Relaxed structures: P42/mnm MgSb2O6(100) on P42/m PdS(001)

2 cells of MgSb2O6(100) on 2 of PdS(001), with [010] along [110]; the film is strained by −1.5% and −2.0% in the plane and +2.0% along its normal. The learned potential PET-MAD placed the film on the substrate, for up to three pairs of terminations. DFT then relaxed up to 6 Å on each side of the interface, with the rest of the substrate held and the rest of the film rigid, and the same atoms of each slab alone.

The interface (16 Mg, 96 O, 56 Pd, 56 S and 32 Sb atoms), relaxed in r2SCAN+rVV10:
256
Lattice="6.4478 6.4478 0 -6.4478 6.4478 0 0 0 56" pbc="T T F"
Pd -2.421 5.807 6.832
Pd -3.042 3.174 7.246
Pd 3.247 3.256 7.191
S -0.838 4.191 7.254
S 2.305 5.372 7.421
S -4.455 5.189 7.549
S 4.331 7.507 7.521
Pd -0.005 0.051 7.649
Pd 0.211 6.353 7.583
S -1.878 7.766 7.701
S 1.319 1.99 7.808
S 1.331 8.425 7.813
S -1.2 10.928 7.806
Pd 0.001 3.245 9.247
Pd 0.03 9.654 9.329
Pd -3.1 4.891 9.427
Pd 3.51 4.945 9.391
Pd 3.013 7.947 9.423
Pd -3.446 8.016 9.447
S -1.254 4.435 10.82
S 1.186 2.03 10.872
S 1.229 8.422 10.897
S -1.199 10.885 10.89
Pd -0.014 6.425 11.03
Pd -6.44 6.451 11.054
S -4.461 5.212 11.214
S 1.987 5.209 11.168
S -1.981 7.683 11.206
S 4.48 7.674 11.204
Pd -1.661 3.022 12.694
Pd 1.661 3.426 12.694
Pd -3.224 6.448 12.694
Pd 3.224 6.448 12.694
Pd -1.661 9.47 12.694
Pd 1.661 9.874 12.694
S -4.464 5.201 14.209
S 1.984 5.201 14.209
S -1.984 7.695 14.209
S 4.464 7.695 14.209
Pd 0 0 14.348
Pd 0 6.448 14.348
S 1.247 1.984 14.486
S -1.247 4.464 14.486
S 1.247 8.431 14.486
S -1.247 10.912 14.486
Pd 0 3.224 16.002
Pd -3.022 4.787 16.002
Pd 3.426 4.787 16.002
Pd -3.426 8.108 16.002
Pd 3.022 8.108 16.002
Pd 0 9.672 16.002
S 1.247 1.984 17.517
S -1.247 4.464 17.517
S 1.247 8.431 17.517
S -1.247 10.912 17.517
Pd 0 0 17.655
Pd 0 6.448 17.655
S -4.464 5.201 17.794
S 1.984 5.201 17.794
S -1.984 7.695 17.794
S 4.464 7.695 17.794
Pd -1.661 3.022 19.309
Pd 1.661 3.426 19.309
Pd -3.224 6.448 19.309
Pd 3.224 6.448 19.309
Pd -1.661 9.47 19.309
Pd 1.661 9.874 19.309
S -4.464 5.201 20.824
S 1.984 5.201 20.824
S -1.984 7.695 20.824
S 4.464 7.695 20.824
Pd 0 0 20.963
Pd 0 6.448 20.963
S 1.247 1.984 21.102
S -1.247 4.464 21.102
S 1.247 8.431 21.102
S -1.247 10.912 21.102
Pd 0 3.224 22.617
Pd -3.022 4.787 22.617
Pd 3.426 4.787 22.617
Pd -3.426 8.108 22.617
Pd 3.022 8.108 22.617
Pd 0 9.672 22.617
S 1.234 1.97 24.125
S -1.249 4.463 24.144
S 1.247 8.42 24.123
S -1.238 10.922 24.135
Pd -0.006 6.442 24.221
Pd 6.443 6.451 24.282
S -4.469 5.195 24.421
S 1.969 5.204 24.374
S -1.992 7.665 24.399
S 4.458 7.713 24.433
Pd 1.505 3.467 25.881
Pd -3.249 6.438 25.95
Pd 3.203 6.434 25.922
Pd -1.459 9.396 25.888
Pd 1.616 9.884 25.933
Pd -1.591 3.024 25.968
S 1.983 5.165 27.41
S -1.956 7.681 27.427
S -4.465 5.178 27.465
S 4.41 7.665 27.452
Pd -0.008 12.804 27.548
S 1.192 8.479 27.74
S 1.203 2.075 27.761
Pd 0.038 6.423 27.771
S -0.981 10.675 27.799
S -1.207 4.435 27.85
Pd -3.137 9.682 28.079
Pd 2.956 8.791 29.043
Pd -0.368 2.789 29.189
O 3.039 3.875 30.316
O 0.725 6.244 30.316
O -0.192 0.878 30.429
O -2.028 3.032 30.49
O -1.177 8.477 30.509
O -4.296 5.509 30.584
Sb 2.553 10.06 31.233
Mg 1.457 4.658 31.32
Sb -0.611 6.855 31.468
Sb -2.792 9.001 31.501
Sb 0.476 12.335 31.47
Mg 4.669 7.838 31.559
O 0.71 10.484 32.123
O -2.469 7.159 32.203
O 1.84 2.805 32.297
O -0.383 5.047 32.288
O 5.067 5.995 32.263
O 2.857 8.267 32.3
O -2.998 4.45 32.852
O 2.407 5.598 32.922
O 0.26 7.746 32.945
O -0.812 2.357 33.005
O -5.184 6.711 33.026
O -1.934 9.887 32.981
Sb -1.283 4.123 33.778
Sb 4.146 5.189 33.812
Mg -3.383 6.249 33.803
Sb 2.003 7.367 33.8
Mg -0.101 9.554 33.8
Sb 0.935 2.005 33.867
O 0.476 3.74 34.669
O -1.61 5.844 34.701
O 3.734 6.92 34.664
O -3.785 8.056 34.716
O 1.629 9.078 34.716
O -0.581 11.294 34.71
O 0.02 1.032 35.321
O -2.201 3.213 35.275
O 3.227 4.237 35.278
O -4.339 5.311 35.316
O 1.036 6.446 35.27
O -1.106 8.545 35.318
Mg 1.466 4.67 36.186
Sb -0.673 6.811 36.187
Mg 4.69 7.894 36.186
Sb -2.841 8.979 36.185
Sb 2.551 10.035 36.187
Sb 0.383 12.204 36.185
O 1.914 2.919 37.108
O -0.286 5.119 37.11
O 5.138 6.143 37.108
O -2.389 7.266 37.075
O 2.938 8.343 37.11
O 0.835 10.49 37.075
O -2.921 4.532 37.634
O -5.124 6.731 37.636
O 0.302 7.755 37.634
O -1.9 9.955 37.636
O -0.778 2.428 37.672
O 2.446 5.652 37.672
Sb 0.94 1.976 38.557
Sb -1.23 4.143 38.559
Sb 4.163 5.199 38.557
Mg -3.371 6.283 38.558
Sb 1.994 7.367 38.559
Mg -0.147 9.507 38.558
O 0.488 3.691 39.444
O 3.712 6.915 39.444
O -1.617 5.835 39.482
O -3.815 8.036 39.48
O 1.607 9.059 39.482
O -0.591 11.26 39.48
O -0.004 1 40.005
O -2.207 3.196 40.003
O 3.22 4.224 40.005
O -4.348 5.301 40.04
O 1.017 6.42 40.003
O -1.125 8.525 40.04
Mg 1.466 4.67 40.929
Sb -0.673 6.811 40.929
Mg 4.69 7.894 40.929
Sb -2.841 8.979 40.928
Sb 2.551 10.035 40.929
Sb 0.383 12.204 40.928
O -2.389 7.266 41.817
O 0.835 10.49 41.817
O 1.914 2.919 41.851
O -0.286 5.119 41.853
O 5.138 6.143 41.851
O 2.938 8.343 41.853
O -0.778 2.428 42.415
O -2.921 4.532 42.377
O 2.446 5.652 42.415
O -5.124 6.731 42.379
O 0.302 7.755 42.377
O -1.9 9.955 42.379
Sb 0.94 1.976 43.3
Sb -1.23 4.143 43.302
Sb 4.163 5.199 43.3
Mg -3.371 6.283 43.301
Sb 1.994 7.367 43.302
Mg -0.147 9.507 43.301
O 0.502 3.707 44.165
O -1.602 5.854 44.206
O 3.726 6.931 44.165
O -3.797 8.052 44.204
O 1.622 9.078 44.206
O -0.573 11.276 44.204
O 0.022 1.019 44.788
O -2.186 3.227 44.788
O 3.246 4.243 44.788
O -4.339 5.314 44.826
O 1.038 6.451 44.788
O -1.115 8.538 44.826
Mg 1.483 4.688 45.661
Sb -0.69 6.803 45.688
Mg 4.707 7.912 45.661
Sb -2.849 8.963 45.687
Sb 2.534 10.027 45.688
Sb 0.375 12.187 45.687
O 1.84 2.888 46.52
O -0.317 5.044 46.519
O 5.064 6.111 46.52
O 2.907 8.268 46.519
O -2.45 7.202 46.554
O 0.774 10.426 46.554
O -3.009 4.408 47.228
O -5.243 6.642 47.228
O 0.215 7.632 47.228
O -2.019 9.866 47.228
O -0.875 2.327 47.352
O 2.349 5.551 47.352
Sb 1.006 2.027 48.055
Sb -1.176 4.205 48.053
Sb 4.229 5.251 48.055
Sb 2.048 7.429 48.053
Mg -3.353 6.299 48.182
Mg -0.129 9.523 48.182
O 0.453 3.655 49.024
O 3.677 6.879 49.024
O -1.781 5.567 49.159
O -4.082 7.869 49.161
O 1.443 8.791 49.159
O -0.858 11.093 49.161

The strained slab of P42/mnm MgSb2O6(100) alone (16 Mg, 96 O and 32 Sb atoms), relaxed in r2SCAN+rVV10:
144
Lattice="6.4478 6.4478 0 -6.4478 6.4478 0 0 0 32" pbc="T T F"
O -0.167 0.71 6.592
O -2.48 3.024 6.593
O 3.057 3.934 6.592
O 0.744 6.248 6.593
O -4.367 5.272 6.757
O -1.143 8.496 6.757
Mg 1.481 4.672 7.567
Mg 4.705 7.896 7.567
Sb -0.608 6.856 7.7
Sb -2.783 9.03 7.7
Sb 2.616 10.08 7.7
Sb 0.441 12.254 7.7
O -2.485 7.154 8.4
O 0.739 10.378 8.4
O 1.838 2.78 8.533
O -0.411 5.029 8.534
O 5.062 6.004 8.533
O 2.813 8.253 8.534
O -0.831 2.36 9.197
O -2.99 4.481 9.232
O 2.393 5.584 9.197
O -5.158 6.649 9.232
O 0.234 7.705 9.232
O -1.934 9.873 9.232
Sb 0.925 1.957 10.063
Sb -1.234 4.116 10.063
Sb 4.149 5.181 10.063
Mg -3.352 6.287 10.083
Sb 1.989 7.34 10.063
Mg -0.128 9.511 10.083
O 0.5 3.691 10.92
O 3.723 6.915 10.92
O -1.589 5.84 10.969
O -3.799 8.05 10.968
O 1.634 9.064 10.969
O -0.575 11.274 10.968
O 0.014 1.006 11.542
O -2.185 3.204 11.542
O 3.238 4.23 11.542
O 1.039 6.428 11.542
O -4.331 5.308 11.584
O -1.107 8.531 11.584
Mg 1.467 4.659 12.444
Sb -0.671 6.799 12.444
Mg 4.691 7.883 12.444
Sb -2.84 8.967 12.442
Sb 2.553 10.023 12.444
Sb 0.384 12.191 12.442
O -2.387 7.254 13.332
O 0.837 10.478 13.332
O 1.915 2.907 13.365
O -0.284 5.107 13.367
O 5.139 6.131 13.365
O 2.939 8.331 13.367
O -0.777 2.416 13.929
O -2.92 4.52 13.891
O 2.447 5.64 13.929
O -5.123 6.719 13.893
O 0.304 7.744 13.891
O -1.899 9.943 13.893
Sb 0.941 1.964 14.815
Sb -1.229 4.131 14.816
Sb 4.165 5.188 14.815
Mg -3.369 6.271 14.815
Sb 1.995 7.355 14.816
Mg -0.145 9.495 14.815
O 0.49 3.679 15.701
O -1.615 5.823 15.74
O 3.714 6.903 15.701
O -3.814 8.024 15.737
O 1.609 9.047 15.74
O -0.59 11.248 15.737
O -0.002 0.988 16.263
O -2.205 3.184 16.261
O 3.222 4.212 16.263
O -4.347 5.289 16.298
O 1.019 6.408 16.261
O -1.123 8.513 16.298
Mg 1.467 4.659 17.186
Sb -0.671 6.799 17.187
Mg 4.691 7.883 17.186
Sb -2.84 8.967 17.185
Sb 2.553 10.023 17.187
Sb 0.384 12.191 17.185
O 1.915 2.907 18.108
O -0.284 5.107 18.11
O 5.139 6.131 18.108
O -2.387 7.254 18.075
O 2.939 8.331 18.11
O 0.837 10.478 18.075
O -2.92 4.52 18.634
O -5.123 6.719 18.636
O 0.304 7.744 18.634
O -1.899 9.943 18.636
O -0.777 2.416 18.672
O 2.447 5.64 18.672
Sb 0.941 1.964 19.558
Sb -1.229 4.131 19.559
Sb 4.165 5.188 19.558
Mg -3.369 6.271 19.558
Sb 1.995 7.355 19.559
Mg -0.145 9.495 19.558
O 0.504 3.695 20.422
O 3.728 6.919 20.422
O -1.601 5.842 20.463
O -3.796 8.04 20.461
O 1.623 9.066 20.463
O -0.572 11.264 20.461
O 0.024 1.007 21.045
O -2.185 3.215 21.046
O 3.248 4.231 21.045
O 1.039 6.439 21.046
O -4.337 5.302 21.083
O -1.114 8.526 21.083
Mg 1.485 4.676 21.918
Sb -0.689 6.791 21.945
Mg 4.709 7.9 21.918
Sb -2.848 8.951 21.945
Sb 2.535 10.014 21.945
Sb 0.376 12.175 21.945
O 1.842 2.876 22.777
O -0.316 5.032 22.776
O 5.066 6.099 22.777
O -2.449 7.19 22.811
O 2.908 8.256 22.776
O 0.775 10.414 22.811
O -3.008 4.396 23.485
O -5.241 6.63 23.485
O 0.216 7.62 23.485
O -2.017 9.854 23.485
O -0.873 2.315 23.609
O 2.351 5.539 23.609
Sb 1.007 2.015 24.312
Sb -1.175 4.194 24.311
Sb 4.231 5.239 24.312
Sb 2.049 7.418 24.311
Mg -3.352 6.287 24.439
Mg -0.128 9.511 24.439
O 0.454 3.643 25.281
O 3.678 6.867 25.281
O -1.78 5.555 25.416
O -4.081 7.857 25.419
O 1.444 8.779 25.416
O -0.857 11.081 25.419
